Relaxed structures: Ca5Bi3O12

One point defect at a time was put into Ca5Bi3O12: O vacancy (3-fold site); O vacancy (5-fold site); Ca vacancy (9-fold site). The perfect cell has 40 atoms. Its lattice was held, and the atoms relaxed.

A neutral O vacancy (3-fold site) in Ca5Bi3O12 (P-62m), 40-atom cell, relaxed in r2SCAN:
{"group": "Amm2", "cell": {"a": 6.802, "b": 16.791, "c": 9.695}, "sites": [["Bi", "4c", 0.2435, 0, 0.3579], ["Bi", "8f", 0.2496, 0.1676, 0.8279], ["Ca", "2a", 0, 0, 0.7218], ["Ca", "2b", 0.5, 0, 0.7167], ["Ca", "4d", 0, 0.1367, 0.1493], ["Ca", "4d", 0, 0.1761, 0.493], ["Ca", "4e", 0.5, 0.1397, 0.1513], ["Ca", "4e", 0.5, 0.165, 0.4966], ["O", "2a", 0, 0, 0.1871], ["O", "2b", 0.5, 0, 0.2155], ["O", "2b", 0.5, 0, 0.4915], ["O", "4d", 0, 0.0958, 0.9021], ["O", "4d", 0, 0.2352, 0.7551], ["O", "4e", 0.5, 0.0957, 0.9011], ["O", "4e", 0.5, 0.2306, 0.7456], ["O", "8f", 0.2407, 0.0976, 0.6508], ["O", "8f", 0.2505, 0.2217, 0.0185], ["O", "8f", 0.2521, 0.132, 0.3243]]}

A neutral O vacancy (3-fold site) in Ca5Bi3O12 (P-62m), 40-atom cell, relaxed in PBEsol:
{"group": "Amm2", "cell": {"a": 6.788, "b": 16.721, "c": 9.654}, "sites": [["Bi", "4c", 0.2435, 0, 0.6425], ["Bi", "8f", 0.2495, 0.1675, 0.1721], ["Ca", "2a", 0, 0, 0.2792], ["Ca", "2b", 0.5, 0, 0.2832], ["Ca", "4d", 0, 0.1371, 0.851], ["Ca", "4d", 0, 0.1762, 0.5055], ["Ca", "4e", 0.5, 0.1398, 0.8493], ["Ca", "4e", 0.5, 0.1653, 0.5024], ["O", "2a", 0, 0, 0.8122], ["O", "2b", 0.5, 0, 0.5085], ["O", "2b", 0.5, 0, 0.7864], ["O", "4d", 0, 0.0948, 0.0969], ["O", "4d", 0, 0.236, 0.2457], ["O", "4e", 0.5, 0.095, 0.098], ["O", "4e", 0.5, 0.2313, 0.2555], ["O", "8f", 0.2405, 0.0967, 0.3516], ["O", "8f", 0.2504, 0.222, 0.9792], ["O", "8f", 0.2516, 0.1319, 0.6757]]}

A neutral O vacancy (5-fold site) in Ca5Bi3O12 (P-62m), 40-atom cell, relaxed in r2SCAN:
39
Lattice="0 0 6.8023 9.6945 0 0 -4.8473 8.3957 0" pbc="T T T"
O 5.066 0.09 0.019
O 5.825 6.657 0.067
O -2.01 4.441 0.293
O 3.161 1.73 1.701
O 6.618 2.035 1.701
Bi 1.441 2.881 1.701
O 4.737 4.529 1.701
Bi -3.093 5.537 1.701
O 1.653 6.323 1.701
O -1.452 6.865 1.701
Bi 1.577 8.387 1.701
O -2.01 4.441 3.108
O 5.825 6.657 3.334
O 5.066 0.09 3.382
Ca 4.633 2.781 3.403
O 2.327 3.973 3.444
Ca 3.539 5.927 3.435
Ca -2.189 8.387 3.421
O 2.945 8.359 3.425
Ca 8.277 2.322 3.48
Ca -0.066 5.791 3.479
O 0.829 1.581 3.569
Bi 6.369 0.02 5.102
O 3.33 1.679 5.102
O 6.551 2.102 5.102
Bi 1.6 2.845 5.102
O -0.22 3.838 5.102
O 4.513 4.561 5.102
Bi -3.063 5.344 5.102
O 1.677 6.371 5.102
O -1.393 6.871 5.102
O 0.829 1.581 6.634
Ca 8.277 2.322 6.724
Ca -0.066 5.791 6.724
Ca 4.633 2.781 6.801
O 2.327 3.973 6.759
Ca 3.539 5.927 6.769
Ca -2.189 8.387 6.782
O 2.945 8.359 6.779

A neutral O vacancy (5-fold site) in Ca5Bi3O12 (P-62m), 40-atom cell, relaxed in PBEsol:
39
Lattice="0 0 6.7882 9.654 0 0 -4.827 8.3606 0" pbc="T T T"
O 5.022 0.076 0.022
Ca 4.62 2.759 0
O 5.79 6.642 0.051
O -2.007 4.429 0.27
O 3.162 1.706 1.697
O 6.591 2.053 1.697
Bi 1.448 2.884 1.697
O 4.696 4.515 1.697
Bi -3.095 5.519 1.697
O 1.644 6.257 1.697
O -1.45 6.843 1.697
Bi 1.566 8.347 1.697
O -2.007 4.429 3.124
O 5.79 6.642 3.344
Ca 2.641 0.001 3.409
O 5.022 0.076 3.372
Ca 4.62 2.759 3.394
O 2.367 3.947 3.444
Ca 3.513 5.908 3.426
O 2.945 8.319 3.412
O 0.812 1.575 3.55
Ca 8.228 2.308 3.473
Ca -0.06 5.779 3.471
Bi 6.338 0.017 5.091
O 3.322 1.65 5.091
O 6.529 2.128 5.091
Bi 1.593 2.833 5.091
O -0.227 3.839 5.091
O 4.524 4.534 5.091
Bi -3.046 5.33 5.091
O 1.68 6.31 5.091
O -1.389 6.842 5.091
O 0.812 1.575 6.632
Ca 8.228 2.308 6.71
O 2.367 3.947 6.738
Ca -0.06 5.779 6.711
Ca 2.641 0.001 6.773
Ca 3.513 5.908 6.756
O 2.945 8.319 6.771

A neutral Ca vacancy (9-fold site) in Ca5Bi3O12 (P-62m), 40-atom cell, relaxed in r2SCAN:
{"group": "P-6", "cell": {"a": 9.695, "c": 6.802}, "sites": [["Bi", "6l", 0.0008, 0.6648, 0.2493], ["Ca", "1c", "1/3", "2/3", 0], ["Ca", "1d", "1/3", "2/3", 0.5], ["Ca", "1f", "2/3", "1/3", 0.5], ["Ca", "3j", 0.3, 0.0106, 0], ["Ca", "3k", 0.0002, 0.2821, 0.5], ["O", "3j", 0.0037, 0.8092, 0], ["O", "3j", 0.0252, 0.5404, 0], ["O", "3k", 0.0004, 0.5247, 0.5], ["O", "3k", 0.0073, 0.8117, 0.5], ["O", "6l", 0.2024, 0.4483, 0.2539], ["O", "6l", 0.4323, 0.1931, 0.2633]]}

A neutral Ca vacancy (9-fold site) in Ca5Bi3O12 (P-62m), 40-atom cell, relaxed in PBEsol:
{"group": "P-6", "cell": {"a": 9.654, "c": 6.788}, "sites": [["Bi", "6l", 0.0007, 0.3358, 0.2494], ["Ca", "1c", "1/3", "2/3", 0], ["Ca", "1d", "1/3", "2/3", 0.5], ["Ca", "1f", "2/3", "1/3", 0.5], ["Ca", "3j", 0.2999, 0.2894, 0], ["Ca", "3k", 0.0002, 0.7182, 0.5], ["O", "3j", 0.0035, 0.1929, 0], ["O", "3j", 0.0269, 0.4868, 0], ["O", "3k", 0.0071, 0.194, 0.5], ["O", "3k", 0.4768, 0.0001, 0.5], ["O", "6l", 0.2011, 0.7522, 0.2543], ["O", "6l", 0.4329, 0.2412, 0.2634]]}
